Relaxed structures from a DFT study of these cases:
- tetrakis(dimethylamido)titanium adsorbed on a full inhibitor layer of (dimethylamino)trimethylsilane (bound by SiMe3(NMe2) → SiC5H14N* + ½ H2; 1.9 per nm²) on bare Ru(0001)
- the reaction Ti(NMe2)4 → Ti(NMe2)3* + NMe2* (Ti(NMe2)4 = tetrakis(dimethylamido)titanium) at a full inhibitor layer of (dimethylamino)trimethylsilane (bound by SiMe3(NMe2) → SiC5H14N* + ½ H2; 1.9 per nm²) on bare Ru(0001)
- the reaction Ti(NMe2)4 → C8H23N4Ti* + H* (by C-H scission; Ti(NMe2)4 = tetrakis(dimethylamido)titanium) at a full inhibitor layer of (dimethylamino)trimethylsilane (bound by SiMe3(NMe2) → SiC5H14N* + ½ H2; 1.9 per nm²) on bare Ru(0001)
- the reaction [C5H14NSi]* + Ti(NMe2)4 → NMe2* + [C5H14NSi]Ti(NMe2)3* (Ti(NMe2)4 = tetrakis(dimethylamido)titanium) at a full inhibitor layer of (dimethylamino)trimethylsilane (bound by SiMe3(NMe2) → SiC5H14N* + ½ H2; 1.9 per nm²) on bare Ru(0001)
- tetrakis(dimethylamido)titanium adsorbed on a full inhibitor layer of (dimethylamino)trimethylsilane (bound by SiMe3(NMe2) → SiC5H14N* + ½ H2; 1.9 per nm²), less one molecule per cell, on bare Ru(0001)
- the reaction Ti(NMe2)4 → C8H23N4Ti* + H* (by C-H scission; Ti(NMe2)4 = tetrakis(dimethylamido)titanium) at a full inhibitor layer of (dimethylamino)trimethylsilane (bound by SiMe3(NMe2) → SiC5H14N* + ½ H2; 1.9 per nm²), less one molecule per cell, on bare Ru(0001)

They can include metastable forms and reference structures, such as a clean host or a free molecule. Learned potentials proposed many of the starting structures, and made any amorphous part.

A slab (C23H66N7Ru100Si3Ti), relaxed in r2SCAN+rVV10 with the first 50 atoms held:
200
Lattice="13.485 0 0 -6.7425 11.6784 0 0 0 30" pbc="T T F"
Ru 0 1.557 6
Ru 2.697 1.557 6
Ru 5.394 1.557 6
Ru 8.091 1.557 6
Ru 10.788 1.557 6
Ru -1.349 3.893 6
Ru 1.348 3.893 6
Ru 4.045 3.893 6
Ru 6.742 3.893 6
Ru 9.439 3.893 6
Ru -2.697 6.229 6
Ru 0 6.229 6
Ru 2.697 6.229 6
Ru 5.394 6.229 6
Ru 8.091 6.229 6
Ru -4.046 8.564 6
Ru -1.349 8.564 6
Ru 1.348 8.564 6
Ru 4.045 8.564 6
Ru 6.742 8.564 6
Ru -5.394 10.9 6
Ru -2.697 10.9 6
Ru 0 10.9 6
Ru 2.697 10.9 6
Ru 5.394 10.9 6
Ru 1.348 0.779 8.126
Ru 4.045 0.779 8.126
Ru 6.742 0.779 8.126
Ru 9.439 0.779 8.126
Ru 12.136 0.779 8.126
Ru 0 3.114 8.126
Ru 2.697 3.114 8.126
Ru 5.394 3.114 8.126
Ru 8.091 3.114 8.126
Ru 10.788 3.114 8.126
Ru -1.349 5.45 8.126
Ru 1.348 5.45 8.126
Ru 4.045 5.45 8.126
Ru 6.742 5.45 8.126
Ru 9.439 5.45 8.126
Ru -2.697 7.786 8.126
Ru 0 7.786 8.126
Ru 2.697 7.786 8.126
Ru 5.394 7.786 8.126
Ru 8.091 7.786 8.126
Ru -4.046 10.121 8.126
Ru -1.349 10.121 8.126
Ru 1.348 10.121 8.126
Ru 4.045 10.121 8.126
Ru 6.742 10.121 8.126
Ru -0.006 1.551 10.242
Ru 2.701 1.557 10.229
Ru 5.403 1.561 10.243
Ru 8.095 1.554 10.243
Ru -1.356 3.897 10.244
Ru 4.053 3.908 10.22
Ru 9.437 3.888 10.227
Ru -2.696 6.228 10.237
Ru 0.009 6.227 10.248
Ru 5.385 6.227 10.247
Ru 8.094 6.23 10.228
Ru 1.349 8.569 10.249
Ru 4.053 8.564 10.241
Ru -2.702 10.893 10.219
Ru -0.004 10.901 10.23
Ru 10.78 1.563 10.259
Ru 1.348 3.901 10.251
Ru 6.745 3.89 10.256
Ru 2.704 6.217 10.259
Ru -4.054 8.578 10.259
Ru -1.354 8.577 10.265
Ru 6.762 8.573 10.273
Ru -5.393 10.867 10.284
Ru 2.687 10.901 10.262
Ru 5.406 10.891 10.291
Ru 4.02 0.719 12.279
Ru 1.342 0.793 12.264
Ru 6.783 0.778 12.281
Ru 9.395 0.8 12.302
Ru 12.118 0.792 12.297
Ru -0.013 3.127 12.299
Ru 2.709 3.122 12.279
Ru 5.423 3.096 12.318
Ru 8.109 3.09 12.285
Ru 6.76 5.426 12.271
Ru 9.467 5.393 12.26
Ru -1.325 5.496 12.288
Ru 1.324 5.462 12.292
Ru 5.386 7.738 12.278
Ru -2.645 7.792 12.286
Ru -0.022 7.76 12.301
Ru 2.709 7.776 12.315
Ru -1.295 10.097 12.294
Ru 4.016 10.137 12.305
Ru 10.838 3.118 12.364
Ru 4.054 5.415 12.41
Ru 8.119 7.702 12.414
Ru 1.381 10.076 12.381
Ru 6.712 10.081 12.446
Ru -4.01 10.162 12.587
H 3.231 3.118 14.047
C 4.075 3.94 13.98
C -1.469 2.601 14.083
C 2.529 9.387 14.073
N -3.302 11.539 14.097
H -0.352 2.901 14.187
H 5.032 3.288 14.158
H 2.866 8.285 14.192
H 1.675 1.055 14.349
H 12.026 1.502 14.298
H 3.483 9.976 14.266
H 9.751 5.577 14.45
N 8.265 7.112 14.475
H 5.437 8.094 14.452
H -1.486 10.499 14.506
H -3.094 7.246 14.6
Ti -5.116 9.126 14.628
H 7.573 5.137 14.7
H 6.285 6.365 14.68
N 6.525 9.926 14.677
C 2.516 0.626 14.928
H 9.595 1.561 14.898
H -1.22 5.603 14.887
C 9.559 6.588 14.883
H -0.323 8.104 14.9
H 0.017 0.306 15.036
C 7.299 6.161 15.016
C -2.156 11.251 14.953
H 5.161 0.491 15.113
H 1.421 4.983 15.194
C 5.706 8.834 15.226
H 5.109 11.383 15.191
H 0.56 11.656 15.235
H 3.043 1.473 15.384
C 6.163 11.149 15.382
H 0.947 7.047 15.496
H 8.111 2.163 15.609
H 4.769 9.201 15.645
H 2.106 0.001 15.735
Si 11.53 3.371 15.736
C 0.418 7.98 15.701
Si 1.588 9.422 15.721
C 9.184 2.051 15.79
H 1.437 3.328 15.765
Si 3.696 4.352 15.794
C -1.36 5.13 15.869
H -2.491 10.869 15.92
N 9.817 3.332 16.017
H 6.265 3.378 16.015
C 1.852 4.321 15.952
H 9.571 6.449 15.97
H 3.989 6.836 15.955
H 6.217 8.286 16.031
H -2.302 8.59 16.036
H 7.331 6.177 16.116
C 0.704 11.019 16.108
H -0.401 5.166 16.376
H -2.045 5.756 16.44
N -4.283 9.201 16.418
C 4.31 5.954 16.513
H -0.274 10.776 16.53
H 6.287 11.053 16.468
H 5.389 5.989 16.642
H -0.123 7.874 16.645
H 9.314 1.38 16.654
N 4.325 3.027 16.733
H 3.649 10.989 16.754
H 6.079 1.867 16.906
H -0.083 2.142 16.915
C 5.761 2.918 16.87
H 1.526 4.655 16.941
C -2.976 8.78 16.87
H 1.242 11.585 16.867
C -1.139 2.354 17.104
N 2.696 9.14 17.056
H 11.837 1.394 17.235
H 8.27 4.159 17.176
C 9.334 3.913 17.257
H 7.349 9.704 17.305
H 9.869 4.832 17.5
H 3.87 6.016 17.512
H -3.033 7.864 17.482
H -2.506 9.547 17.509
C -5.104 9.486 17.577
C 3.455 10.269 17.552
H 2.544 2.47 17.696
C 3.624 2.403 17.833
H 6.134 3.407 17.785
H 1.881 7.336 17.764
H 3.886 1.337 17.895
H 4.426 9.944 17.95
H -1.199 2.885 18.06
H 9.444 3.225 18.114
C 2.373 8.232 18.138
H -4.723 10.351 18.146
H 8.358 8.63 18.271
H 2.933 10.809 18.36
H 3.288 7.92 18.654
H 3.872 2.857 18.806
H 1.717 8.694 18.896

A slab (C15H42N3Ru100Si3), relaxed in r2SCAN+rVV10 with the first 50 atoms held:
163
Lattice="13.485 0 0 -6.7425 11.6784 0 0 0 25" pbc="T T F"
Ru 0 1.557 6
Ru 2.697 1.557 6
Ru 5.394 1.557 6
Ru 8.091 1.557 6
Ru 10.788 1.557 6
Ru -1.349 3.893 6
Ru 1.348 3.893 6
Ru 4.045 3.893 6
Ru 6.742 3.893 6
Ru 9.439 3.893 6
Ru -2.697 6.229 6
Ru 0 6.229 6
Ru 2.697 6.229 6
Ru 5.394 6.229 6
Ru 8.091 6.229 6
Ru -4.046 8.564 6
Ru -1.349 8.564 6
Ru 1.348 8.564 6
Ru 4.045 8.564 6
Ru 6.742 8.564 6
Ru -5.394 10.9 6
Ru -2.697 10.9 6
Ru 0 10.9 6
Ru 2.697 10.9 6
Ru 5.394 10.9 6
Ru 1.348 0.779 8.126
Ru 4.045 0.779 8.126
Ru 6.742 0.779 8.126
Ru 9.439 0.779 8.126
Ru 12.136 0.779 8.126
Ru 0 3.114 8.126
Ru 2.697 3.114 8.126
Ru 5.394 3.114 8.126
Ru 8.091 3.114 8.126
Ru 10.788 3.114 8.126
Ru -1.349 5.45 8.126
Ru 1.348 5.45 8.126
Ru 4.045 5.45 8.126
Ru 6.742 5.45 8.126
Ru 9.439 5.45 8.126
Ru -2.697 7.786 8.126
Ru 0 7.786 8.126
Ru 2.697 7.786 8.126
Ru 5.394 7.786 8.126
Ru 8.091 7.786 8.126
Ru -4.046 10.121 8.126
Ru -1.349 10.121 8.126
Ru 1.348 10.121 8.126
Ru 4.045 10.121 8.126
Ru 6.742 10.121 8.126
Ru 0.003 1.546 10.243
Ru 2.693 1.555 10.248
Ru 4.053 3.901 10.224
Ru 9.434 3.896 10.232
Ru -4.042 8.56 10.247
Ru -1.347 8.568 10.246
Ru 1.342 8.568 10.249
Ru 4.055 8.562 10.245
Ru -0.007 10.902 10.229
Ru 5.4 1.556 10.254
Ru 8.093 1.557 10.251
Ru 10.782 1.562 10.263
Ru -1.357 3.894 10.251
Ru 1.356 3.897 10.255
Ru 6.747 3.89 10.254
Ru -2.703 6.22 10.262
Ru 0.005 6.228 10.257
Ru 2.703 6.218 10.255
Ru 5.388 6.228 10.251
Ru 8.097 6.232 10.252
Ru 6.746 8.567 10.26
Ru -5.395 10.896 10.262
Ru -2.696 10.897 10.253
Ru 2.694 10.904 10.255
Ru 5.402 10.895 10.268
Ru 1.389 0.744 12.299
Ru 4.046 0.728 12.295
Ru 6.755 0.764 12.299
Ru 9.403 0.804 12.302
Ru 12.138 0.786 12.331
Ru -0.001 3.1 12.297
Ru 2.708 3.111 12.323
Ru 5.422 3.103 12.326
Ru 8.112 3.093 12.3
Ru 9.427 5.446 12.308
Ru -1.339 5.489 12.317
Ru 1.329 5.469 12.294
Ru 6.773 5.473 12.291
Ru -2.692 7.794 12.294
Ru -0.028 7.773 12.299
Ru 2.697 7.783 12.318
Ru 5.433 7.754 12.3
Ru 8.09 7.788 12.306
Ru -4.041 10.119 12.31
Ru -1.35 10.124 12.297
Ru 1.391 10.082 12.348
Ru 4.036 10.11 12.327
Ru 6.768 10.106 12.31
Ru 10.837 3.095 12.371
Ru 4.058 5.428 12.379
C 4.084 3.958 13.942
C -1.401 2.496 14.022
C 2.545 9.367 14.014
H 5.005 3.254 14.15
H -0.277 2.775 14.157
H 3.18 3.248 14.161
H 2.728 8.25 14.231
H 12.078 1.408 14.344
H 3.557 9.845 14.26
H -1.662 5.83 14.626
H 8.657 4.946 14.674
H 8.035 0.49 14.977
H 8.377 2.564 15.147
H -0.093 5.167 15.092
H -0.501 8.512 15.069
H -0.251 11.344 15.079
H 2.081 6.075 15.23
H 6.317 5.819 15.308
C -1.141 5.216 15.382
H 5.033 7.009 15.371
Si -1.895 3.529 15.562
C 9.204 4.989 15.647
H 9.861 5.856 15.619
Si 1.542 9.758 15.607
C 0.731 11.435 15.558
Si 4.095 4.759 15.676
C 5.393 6.083 15.83
N 9.925 3.771 15.901
H 0.618 7.446 15.92
C 0.235 8.464 15.88
H 9.636 1.703 16.044
C 9.058 2.628 16.014
H 1.663 4.531 15.968
C 2.373 5.36 16.004
H 3.736 1.607 16.098
H 3.676 11.39 16.137
H 6.127 2.338 16.211
H -1.207 5.779 16.318
H 8.446 5.161 16.422
H 7.333 0.138 16.574
H 4.736 10.05 16.578
H -0.08 2.358 16.793
H 2.501 2.676 16.794
N 4.442 3.493 16.813
H -0.297 8.668 16.815
C 3.539 2.355 16.885
H 8.445 2.668 16.922
H 6.492 3.923 16.915
H 5.628 6.283 16.88
N 2.662 9.731 16.928
C 3.824 10.593 16.871
C -1.13 2.59 16.992
C 5.819 3.068 16.975
H 2.291 5.834 16.983
H 11.845 1.639 17.166
H 3.671 7.959 17.535
C 2.844 8.62 17.836
H 4.015 11.063 17.845
H 3.648 1.85 17.851
H -1.187 3.17 17.915
H 1.935 8.022 17.898
H 5.96 2.597 17.956
H 3.071 8.987 18.845

A slab (C23H66N7Ru100Si3Ti), relaxed in r2SCAN+rVV10 with the first 50 atoms held:
200
Lattice="13.485 0 0 -6.7425 11.6784 0 0 0 30" pbc="T T F"
Ru 0 1.557 6
Ru 2.697 1.557 6
Ru 5.394 1.557 6
Ru 8.091 1.557 6
Ru 10.788 1.557 6
Ru -1.349 3.893 6
Ru 1.348 3.893 6
Ru 4.045 3.893 6
Ru 6.742 3.893 6
Ru 9.439 3.893 6
Ru -2.697 6.229 6
Ru 0 6.229 6
Ru 2.697 6.229 6
Ru 5.394 6.229 6
Ru 8.091 6.229 6
Ru -4.046 8.564 6
Ru -1.349 8.564 6
Ru 1.348 8.564 6
Ru 4.045 8.564 6
Ru 6.742 8.564 6
Ru -5.394 10.9 6
Ru -2.697 10.9 6
Ru 0 10.9 6
Ru 2.697 10.9 6
Ru 5.394 10.9 6
Ru 1.348 0.779 8.126
Ru 4.045 0.779 8.126
Ru 6.742 0.779 8.126
Ru 9.439 0.779 8.126
Ru 12.136 0.779 8.126
Ru 0 3.114 8.126
Ru 2.697 3.114 8.126
Ru 5.394 3.114 8.126
Ru 8.091 3.114 8.126
Ru 10.788 3.114 8.126
Ru -1.349 5.45 8.126
Ru 1.348 5.45 8.126
Ru 4.045 5.45 8.126
Ru 6.742 5.45 8.126
Ru 9.439 5.45 8.126
Ru -2.697 7.786 8.126
Ru 0 7.786 8.126
Ru 2.697 7.786 8.126
Ru 5.394 7.786 8.126
Ru 8.091 7.786 8.126
Ru -4.046 10.121 8.126
Ru -1.349 10.121 8.126
Ru 1.348 10.121 8.126
Ru 4.045 10.121 8.126
Ru 6.742 10.121 8.126
Ru 0.01 1.557 10.249
Ru 2.693 1.553 10.242
Ru 5.404 1.554 10.248
Ru -1.341 3.903 10.248
Ru 1.348 3.896 10.227
Ru 4.05 3.89 10.246
Ru 6.738 3.898 10.249
Ru 4.043 8.558 10.245
Ru 6.732 8.572 10.232
Ru -5.392 10.915 10.216
Ru 2.687 10.896 10.248
Ru 8.081 1.543 10.257
Ru 10.789 1.556 10.255
Ru 9.439 3.896 10.257
Ru -2.68 6.216 10.253
Ru -0.008 6.219 10.254
Ru 2.694 6.223 10.262
Ru 5.399 6.232 10.258
Ru 8.072 6.229 10.258
Ru -4.053 8.564 10.253
Ru -1.342 8.56 10.26
Ru 1.349 8.564 10.268
Ru -2.684 10.898 10.255
Ru 0.014 10.891 10.276
Ru 5.4 10.901 10.251
Ru 4.071 0.798 12.284
Ru 9.473 0.809 12.282
Ru 12.118 0.79 12.283
Ru 0.024 3.091 12.286
Ru 2.703 3.112 12.287
Ru 5.362 3.108 12.276
Ru 8.114 3.1 12.281
Ru 10.794 3.071 12.289
Ru 1.372 5.442 12.292
Ru 4.015 5.431 12.294
Ru 9.408 5.469 12.293
Ru 8.112 7.744 12.319
Ru -2.691 7.815 12.288
Ru 0.008 7.775 12.295
Ru 2.719 7.751 12.292
Ru 5.381 7.801 12.289
Ru -4.031 10.132 12.313
Ru -1.35 10.1 12.307
Ru 4.077 10.113 12.277
Ru 6.753 10.139 12.313
Ru 1.366 0.78 12.377
Ru 6.749 0.768 12.379
Ru -1.357 5.422 12.445
Ru 6.694 5.436 12.413
Ru 1.396 10.084 12.412
C -5.317 11.053 14.016
C 8.986 7.007 14.138
H 9.367 5.933 14.219
H -4.464 10.262 14.158
H 7.223 10.463 14.253
N -1.488 5.303 14.43
C 6.983 0.874 14.524
H 3.887 10.187 14.533
H 0.108 2.913 14.623
H 11.055 3.415 14.587
H -3.673 7.606 14.565
H -0.775 7.24 14.709
N 1.777 10.045 14.748
H 9.807 0.065 14.802
H 12.44 0.997 14.785
H 7.858 1.5 14.753
H 6.68 3.314 14.811
N 6.629 5.401 14.753
H 2.719 8.158 14.8
H 5.623 8.393 14.77
H -1.589 9.623 14.799
H 4.152 0.478 14.923
H 6.113 1.409 14.922
H 8.278 4.06 14.86
H 4.736 4.494 14.924
H 4.69 6.258 14.902
H 0.966 8.108 14.998
H 3.528 2.099 15.083
C 3.061 10.684 15.078
C 7.249 4.147 15.22
C -2.208 4.313 15.186
H 1.731 3.051 15.303
C 5.247 5.397 15.275
C -1.069 6.37 15.3
Si 7.551 6.849 15.31
C 1.858 8.668 15.259
C 3.508 1.113 15.55
C 0.696 2.831 15.549
Si 0.431 11.007 15.481
Si 1.852 0.279 15.589
H 10.316 4.708 15.56
C 6.321 8.228 15.599
C -1.077 9.931 15.721
H 6.859 9.164 15.751
C 12.681 0.926 15.863
H -0.213 6.075 15.934
H -1.887 6.685 15.975
N 0.559 1.461 16.117
H -1.646 3.988 16.075
H 0.315 3.582 16.246
H 3.284 10.584 16.153
H 5.883 11.554 16.154
H 7.239 4.075 16.318
H -0.821 9.027 16.281
H -1.788 10.496 16.33
H 11.925 1.501 16.411
H 5.241 5.4 16.378
H 1.999 8.657 16.353
H 3.955 1.162 16.548
H 5.751 8.013 16.51
H -4.118 9.9 16.63
C 8.214 6.502 17.047
C -4.777 10.7 16.988
H 8.987 5.731 17.068
H 8.538 0.456 17.278
H -5.715 10.229 17.279
C 0.967 11.422 17.252
H 8.662 7.423 17.434
H 2.304 3.932 17.469
H 3.874 3.179 17.734
H 7.421 6.21 17.744
H 6.863 0.217 17.761
H 1.25 10.545 17.842
H -4.318 11.118 17.887
H 5.716 10.58 17.988
H -1.149 5.17 18.07
Ti 0.488 1.75 18.228
C 2.918 3.424 18.216
H 10.638 3.391 18.161
H 0.533 4.786 18.462
N -0.787 3.147 18.556
N 2.266 2.229 18.719
C -0.503 4.558 18.715
H 11.098 1.794 18.779
C 11.307 2.863 18.857
H 3.125 4.138 19.026
H 4.052 1.179 19.112
C 5.824 10.786 19.053
N -0.151 0.307 19.283
H 6.303 9.909 19.513
H 4.813 10.87 19.482
C 3.13 1.498 19.621
H -0.673 4.883 19.752
H 11.04 3.189 19.873
H 2.63 0.606 20
H 3.43 2.118 20.477
C -0.08 0.644 20.694
H 0.443 1.595 20.842
H 12.402 0.747 21.134
H -6.28 11.555 21.265

A slab (C23H66N7Ru100Si3Ti), relaxed in r2SCAN+rVV10 with the first 50 atoms held:
200
Lattice="13.485 0 0 -6.7425 11.6784 0 0 0 30" pbc="T T F"
Ru 0 1.557 6
Ru 2.697 1.557 6
Ru 5.394 1.557 6
Ru 8.091 1.557 6
Ru 10.788 1.557 6
Ru -1.349 3.893 6
Ru 1.348 3.893 6
Ru 4.045 3.893 6
Ru 6.742 3.893 6
Ru 9.439 3.893 6
Ru -2.697 6.229 6
Ru 0 6.229 6
Ru 2.697 6.229 6
Ru 5.394 6.229 6
Ru 8.091 6.229 6
Ru -4.046 8.564 6
Ru -1.349 8.564 6
Ru 1.348 8.564 6
Ru 4.045 8.564 6
Ru 6.742 8.564 6
Ru -5.394 10.9 6
Ru -2.697 10.9 6
Ru 0 10.9 6
Ru 2.697 10.9 6
Ru 5.394 10.9 6
Ru 1.348 0.779 8.126
Ru 4.045 0.779 8.126
Ru 6.742 0.779 8.126
Ru 9.439 0.779 8.126
Ru 12.136 0.779 8.126
Ru 0 3.114 8.126
Ru 2.697 3.114 8.126
Ru 5.394 3.114 8.126
Ru 8.091 3.114 8.126
Ru 10.788 3.114 8.126
Ru -1.349 5.45 8.126
Ru 1.348 5.45 8.126
Ru 4.045 5.45 8.126
Ru 6.742 5.45 8.126
Ru 9.439 5.45 8.126
Ru -2.697 7.786 8.126
Ru 0 7.786 8.126
Ru 2.697 7.786 8.126
Ru 5.394 7.786 8.126
Ru 8.091 7.786 8.126
Ru -4.046 10.121 8.126
Ru -1.349 10.121 8.126
Ru 1.348 10.121 8.126
Ru 4.045 10.121 8.126
Ru 6.742 10.121 8.126
Ru 0.004 1.56 10.242
Ru 8.097 1.558 10.234
Ru 10.786 1.557 10.247
Ru -1.353 3.892 10.243
Ru 1.343 3.886 10.244
Ru 4.047 3.89 10.239
Ru -2.704 6.213 10.249
Ru -0.006 6.232 10.236
Ru -1.332 8.554 10.248
Ru 4.036 8.559 10.248
Ru -5.397 10.92 10.224
Ru -2.702 10.896 10.244
Ru 2.691 1.558 10.256
Ru 5.413 1.563 10.261
Ru 6.738 3.899 10.254
Ru 9.442 3.897 10.252
Ru 2.698 6.232 10.252
Ru 5.401 6.229 10.258
Ru 8.075 6.231 10.266
Ru -4.062 8.566 10.261
Ru 1.337 8.573 10.273
Ru 6.736 8.565 10.26
Ru 0.017 10.899 10.253
Ru 2.689 10.903 10.259
Ru 5.396 10.899 10.254
Ru 4.074 0.804 12.289
Ru 9.46 0.812 12.291
Ru 12.097 0.793 12.287
Ru 0.003 3.091 12.29
Ru 2.696 3.112 12.293
Ru 5.37 3.123 12.29
Ru 8.102 3.083 12.284
Ru 10.796 3.115 12.305
Ru 1.397 5.42 12.279
Ru 4.021 5.44 12.284
Ru 9.456 5.415 12.283
Ru -2.717 7.8 12.258
Ru 2.717 7.767 12.288
Ru 5.351 7.795 12.305
Ru -4.064 10.139 12.293
Ru -1.353 10.128 12.288
Ru 4.057 10.113 12.278
Ru 6.737 10.146 12.313
Ru 6.716 0.748 12.355
Ru 1.338 0.787 12.385
Ru 6.731 5.424 12.4
Ru -1.343 5.475 12.366
Ru -0.018 7.697 12.362
Ru 8.092 7.771 12.364
Ru 1.4 10.126 12.402
C -1.077 11.56 14.046
N -0.69 6.547 14.104
H -1.483 10.462 14.127
C -5.313 11.139 14.082
H -4.373 10.471 14.189
H 7.316 10.413 14.278
H 1.082 5.369 14.425
H -2.38 7.8 14.439
H 4.814 0.465 14.457
C 8.313 7.673 14.508
H 0.438 2.561 14.604
H 7.819 3.452 14.556
H 4.717 7.782 14.608
H 12.258 0.356 14.681
N 6.722 5.243 14.718
H 9.202 7.081 14.749
H 3.62 10.025 14.74
H 9.796 0.024 14.788
H 5.435 3.568 14.782
H 8.815 4.891 14.837
H 2.133 8.219 14.828
N 1.525 10.234 14.756
H 4.614 5.129 14.914
H -4.979 8.669 14.916
H 3.122 2.108 14.977
C 0.24 5.835 14.97
C -1.734 7.08 14.967
H 0.401 8.481 15.014
C 7.87 4.408 15.099
C 5.508 4.577 15.215
C 2.859 10.697 15.164
C 1.377 8.87 15.286
Si 0.227 11.357 15.349
H 8.463 1.69 15.38
H -2.367 6.276 15.371
Si 6.951 6.889 15.428
H -1.053 2.845 15.505
H -0.288 5.028 15.49
C 5.313 7.775 15.534
C -0.015 2.532 15.616
Si 1.602 0.303 15.739
H 0.677 6.499 15.731
C 12.346 0.388 15.782
H -1.302 7.63 15.819
H 5.5 8.821 15.796
C 2.929 1.597 15.928
C 7.752 1.214 16.055
H 5.676 11.042 16.149
H 11.438 0.859 16.172
N 0.051 1.165 16.199
H 0.542 3.233 16.243
H 7.86 4.181 16.176
H 3.864 1.15 16.276
H 6.965 1.938 16.285
H 5.532 4.478 16.314
H 4.686 7.337 16.319
H 2.961 10.678 16.265
H 1.508 8.848 16.379
H -1.173 9.665 16.6
H 2.626 2.345 16.664
H -4.055 10.04 16.778
C -0.598 10.559 16.851
H 8.258 0.963 16.993
H 10.398 3.719 16.97
C -4.925 10.648 17.044
H 7.701 9.971 17.079
H -1.421 4.261 17.189
C 7.452 6.636 17.24
H 8.468 6.246 17.336
H -1.297 11.287 17.276
H 0.112 10.295 17.64
C 11.198 3.856 17.713
H 7.432 7.608 17.744
H 6.778 5.974 17.792
H -4.762 11.035 18.052
H 4.518 11.19 18.155
Ti -0.327 1.662 18.251
N 11.507 2.611 18.395
H -2.626 4.617 18.43
H 1.837 4.646 18.367
H 9.481 2.039 18.568
H 5.601 9.848 18.563
H 0.104 4.567 18.745
H 3.226 2.693 18.794
N 1.118 2.729 18.886
C 5.182 10.797 18.928
C 1.083 4.173 19.015
H 2.475 1.129 19.104
C 10.372 2.186 19.194
N 12.969 0.07 19.262
C 2.396 2.196 19.315
H 10.588 1.258 19.72
H 4.564 10.568 19.808
H 10.118 2.948 19.943
H 1.295 4.482 20.047
H -5.924 10.34 20.099
H 2.547 2.345 20.394
C -6.447 11.272 20.361
H 1.038 0.337 20.648
H 6.416 11.062 21.241
